Relaxed structures from a DFT study of NiHCl adsorbed on Al/Ni-terminated NiAl(110)

They can include metastable forms and reference structures, such as a clean host or a free molecule. Learned potentials proposed many of the starting structures, and made any amorphous part.

A slab (Al32ClHNi33), relaxed in rev-vdW-DF2 with the first 32 atoms held:
67
Lattice="9.9787 0 0 -3.3262 9.408 0 0 0 22.5" pbc="T T F"
Ni 0 0 6
Al 2.495 0 6
Ni 4.989 0 6
Al 7.484 0 6
Al -0.832 2.352 6
Ni 1.663 2.352 6
Al 4.158 2.352 6
Ni 6.652 2.352 6
Ni -1.663 4.704 6
Al 0.832 4.704 6
Ni 3.326 4.704 6
Al 5.821 4.704 6
Al -2.495 7.056 6
Ni 0 7.056 6
Al 2.495 7.056 6
Ni 4.989 7.056 6
Al 0.832 1.176 8.037
Ni 3.326 1.176 8.037
Al 5.821 1.176 8.037
Ni 8.316 1.176 8.037
Ni 0 3.528 8.037
Al 2.495 3.528 8.037
Ni 4.989 3.528 8.037
Al 7.484 3.528 8.037
Al -0.832 5.88 8.037
Ni 1.663 5.88 8.037
Al 4.158 5.88 8.037
Ni 6.653 5.88 8.037
Ni -1.663 8.232 8.037
Al 0.832 8.232 8.037
Ni 3.326 8.232 8.037
Al 5.821 8.232 8.037
Ni 0.019 0.027 10.027
Al 2.516 0.01 10.033
Al 4.156 2.329 10.033
Ni 6.653 2.342 10.019
Al -0.831 2.377 10.031
Ni 1.662 2.353 10.025
Al 0.808 4.695 10.031
Ni 3.307 4.677 10.027
Ni 5.004 7.046 10.046
Ni 0.009 7.058 10.019
Al 5.816 4.701 10.077
Ni 8.272 4.735 10.094
Al -2.493 7.062 10.077
Al 2.518 7.068 10.107
Ni 1.685 9.392 10.062
Al 4.155 9.382 10.107
Ni 3.35 1.159 11.981
Ni 8.37 1.254 11.951
Ni 4.953 3.439 11.958
Ni -0.008 3.534 11.981
Ni 1.608 5.803 11.951
Ni -1.591 8.296 11.958
Al 5.85 1.175 12.147
Al 4.105 5.775 12.078
Ni 6.661 5.874 12.092
Al 0.842 8.205 12.147
Al 5.902 8.317 12.078
Al 0.863 1.204 12.19
Al 2.478 3.489 12.19
Al 7.47 3.518 12.162
Al -0.827 5.897 12.162
Ni 3.344 8.219 12.177
H 6.465 6.015 13.702
Ni 5.172 6.927 13.774
Cl 3.557 8.067 14.585

A slab (Al32ClHNi33), relaxed in rev-vdW-DF2 with the first 32 atoms held:
67
Lattice="9.9787 0 0 -3.3262 9.408 0 0 0 22.5" pbc="T T F"
Ni 0 0 6
Al 2.495 0 6
Ni 4.989 0 6
Al 7.484 0 6
Al -0.832 2.352 6
Ni 1.663 2.352 6
Al 4.158 2.352 6
Ni 6.652 2.352 6
Ni -1.663 4.704 6
Al 0.832 4.704 6
Ni 3.326 4.704 6
Al 5.821 4.704 6
Al -2.495 7.056 6
Ni 0 7.056 6
Al 2.495 7.056 6
Ni 4.989 7.056 6
Al 0.832 1.176 8.037
Ni 3.326 1.176 8.037
Al 5.821 1.176 8.037
Ni 8.316 1.176 8.037
Ni 0 3.528 8.037
Al 2.495 3.528 8.037
Ni 4.989 3.528 8.037
Al 7.484 3.528 8.037
Al -0.832 5.88 8.037
Ni 1.663 5.88 8.037
Al 4.158 5.88 8.037
Ni 6.653 5.88 8.037
Ni -1.663 8.232 8.037
Al 0.832 8.232 8.037
Ni 3.326 8.232 8.037
Al 5.821 8.232 8.037
Ni 9.966 0 10.037
Al 4.166 2.347 10.044
Al -0.81 2.388 10.025
Ni 1.686 2.358 10.015
Al 0.832 4.71 10.034
Ni 3.319 4.696 10.018
Al 5.821 4.716 10.049
Ni 8.305 4.721 10.049
Ni -0.026 7.044 10.029
Al -0.843 9.398 10.044
Ni 6.676 2.372 10.1
Al 2.482 7.049 10.072
Ni 4.964 7.075 10.074
Al 7.466 7.06 10.055
Ni 1.663 9.387 10.058
Al 4.139 9.404 10.07
Ni 8.424 1.228 11.892
Ni 4.992 3.546 11.947
Ni 3.304 1.161 11.955
Ni 0.022 3.578 11.956
Ni 1.624 5.841 11.979
Ni 6.632 5.89 11.991
Ni -1.693 8.228 11.984
Al 0.857 1.197 12.139
Al 5.757 1.177 12.121
Ni 3.295 8.166 12.078
Al 2.501 3.518 12.171
Al 4.137 5.845 12.153
Al -0.858 5.883 12.19
Al 0.789 8.206 12.15
Al 5.803 8.263 12.187
Al 7.482 3.531 12.33
H 3.514 8.332 13.665
Ni 7.243 0.45 13.802
Cl 7.503 2.459 14.582

A slab (Al32ClHNi33), relaxed in rev-vdW-DF2 with the first 32 atoms held:
67
Lattice="9.9787 0 0 -3.3262 9.408 0 0 0 22.5" pbc="T T F"
Ni 0 0 6
Al 2.495 0 6
Ni 4.989 0 6
Al 7.484 0 6
Al -0.832 2.352 6
Ni 1.663 2.352 6
Al 4.158 2.352 6
Ni 6.652 2.352 6
Ni -1.663 4.704 6
Al 0.832 4.704 6
Ni 3.326 4.704 6
Al 5.821 4.704 6
Al -2.495 7.056 6
Ni 0 7.056 6
Al 2.495 7.056 6
Ni 4.989 7.056 6
Al 0.832 1.176 8.037
Ni 3.326 1.176 8.037
Al 5.821 1.176 8.037
Ni 8.316 1.176 8.037
Ni 0 3.528 8.037
Al 2.495 3.528 8.037
Ni 4.989 3.528 8.037
Al 7.484 3.528 8.037
Al -0.832 5.88 8.037
Ni 1.663 5.88 8.037
Al 4.158 5.88 8.037
Ni 6.653 5.88 8.037
Ni -1.663 8.232 8.037
Al 0.832 8.232 8.037
Ni 3.326 8.232 8.037
Al 5.821 8.232 8.037
Al 4.183 2.332 10.044
Al -0.812 2.381 10.035
Ni 1.698 2.36 10.016
Ni -1.668 4.74 10.017
Al 0.832 4.705 10.02
Ni 3.329 4.667 10.02
Ni -0.036 7.046 10.02
Al 2.471 7.022 10.028
Al 7.456 7.074 10.045
Al 2.496 -0.001 10.051
Al 7.49 0.009 10.141
Ni 9.96 0.016 10.086
Ni 6.674 2.341 10.087
Al 5.82 4.707 10.051
Ni 4.958 7.073 10.077
Ni 1.689 9.384 10.077
Ni 3.375 1.168 11.975
Ni 8.474 1.398 12.044
Ni 5.009 3.486 11.976
Ni 0.051 3.6 11.951
Ni 1.619 5.816 11.959
Ni 6.629 5.925 11.976
Ni 3.183 8.029 12.043
Ni -1.711 8.235 11.977
Al 0.924 1.207 12.137
Al 7.483 3.626 12.14
Al 4.151 5.798 12.143
Al 0.756 8.198 12.142
Al 5.87 1.129 12.197
Al 2.52 3.509 12.189
Al -0.858 5.897 12.19
Al 5.757 8.265 12.2
H 3.228 8.104 13.648
Ni 4.138 9.394 13.739
Cl 8.552 1.574 14.614
